Relaxed crystal structures

TaNbC2 (P4/mmm), relaxed in r2SCAN:
{"group": "P4/mmm", "cell": {"a": 3.163, "c": 4.468}, "sites": [["Nb", "1a", 0, 0, 0], ["Ta", "1d", 0.5, 0.5, 0.5], ["C", "1b", 0, 0, 0.5], ["C", "1c", 0.5, 0.5, 0]]}

TaWC2 (P4/mmm), relaxed in r2SCAN:
{"group": "P4/mmm", "cell": {"a": 3.119, "c": 4.414}, "sites": [["W", "1a", 0, 0, 0], ["Ta", "1d", 0.5, 0.5, 0.5], ["C", "1b", 0, 0, 0.5], ["C", "1c", 0.5, 0.5, 0]]}

MgC (Fm-3m), relaxed in r2SCAN:
{"group": "Fm-3m", "cell": {"a": 4.63}, "sites": [["Mg", "4a", 0, 0, 0], ["C", "4b", 0.5, 0.5, 0.5]]}

ScHfC2 (R-3m), relaxed in PBEsol:
{"group": "R-3m", "cell": {"a": 3.263, "c": 16.008}, "sites": [["Sc", "3a", 0, 0, 0], ["Hf", "3b", 0, 0, 0.5], ["C", "6c", 0, 0, 0.2475]]}

AlSiC2 (P-4m2), relaxed in r2SCAN:
{"group": "P-4m2", "cell": {"a": 3.053, "c": 4.822}, "sites": [["Al", "1a", 0, 0, 0], ["Si", "1c", 0.5, 0.5, 0.5], ["C", "2g", 0, 0.5, 0.2743]]}

SiBC2 (P-4m2), relaxed in r2SCAN:
{"group": "P-4m2", "cell": {"a": 2.848, "c": 4.206}, "sites": [["B", "1a", 0, 0, 0], ["Si", "1c", 0.5, 0.5, 0.5], ["C", "2g", 0, 0.5, 0.2139]]}
